Relaxed point defects in GeSiO4 (C2)

Each is one defect in a periodic cell, named by the atoms that it adds and removes. Nearby atoms may have rearranged, and its site needn't be the most stable one. Unless it was free, the lattice is the bulk crystal's, which may come from another functional.

One interstitial He atom (Ge9HeO36Si9), relaxed in r2SCAN with the lattice free:
55
Lattice="0.0327 -0.0277 11.0825 -4.3253 7.5 -11.1215 -8.6 -0.0548 11.0422" pbc="T T T"
O -3.555 5.748 -6.657
He -5.717 6.684 -6.554
O -4.98 5.707 -4.421
Si -6.329 6.323 -3.783
O -2.512 2.958 -2.512
O -6.861 5.436 -2.533
O -3.925 5.774 -1.438
O -5.604 3.709 -0.572
O -9.927 6.202 -0.636
O -1.31 1.227 -0.525
Ge -4.312 4.765 -0.067
Ge -8.625 7.237 -0.121
O -2.98 3.749 0.414
O -7.296 6.218 0.361
O -4.724 5.73 1.33
Ge -6.302 6.319 1.792
O -1.822 0.461 2.437
O -6.089 2.904 2.42
O -10.396 5.415 2.388
O -6.961 5.302 3.038
O -2.661 2.865 3.116
Si -6.588 3.846 3.643
Si -2.302 1.389 3.683
Si -10.854 6.301 3.668
O -3.608 0.779 4.4
O -7.915 3.282 4.352
O -5.404 3.926 4.742
O -9.653 6.34 4.746
O -1.111 1.491 4.77
Si -4.265 4.773 5.502
Si -8.573 7.288 5.472
O -3.184 3.786 6.183
O -7.464 6.356 6.18
O -4.995 0.734 6.632
O -9.27 3.245 6.616
Si -6.35 1.327 7.27
Si -10.642 3.792 7.258
O -6.043 2.828 7.804
O -10.383 5.314 7.755
O -1.681 0.325 7.863
O -6.862 0.435 8.527
Ge -6.634 3.787 9.13
Ge -10.966 6.287 9.073
Ge -2.309 1.31 9.154
O -3.888 0.754 9.643
O -8.189 3.202 9.656
Ge -8.598 2.199 11.025
O -7.296 1.155 11.531
O -4.702 0.673 12.42
O -9.012 3.164 12.42
Ge -6.262 1.256 12.935
Ge -10.578 3.775 12.882
O -6.871 0.297 14.254
Si -8.573 2.304 16.54
O -7.472 1.335 17.217
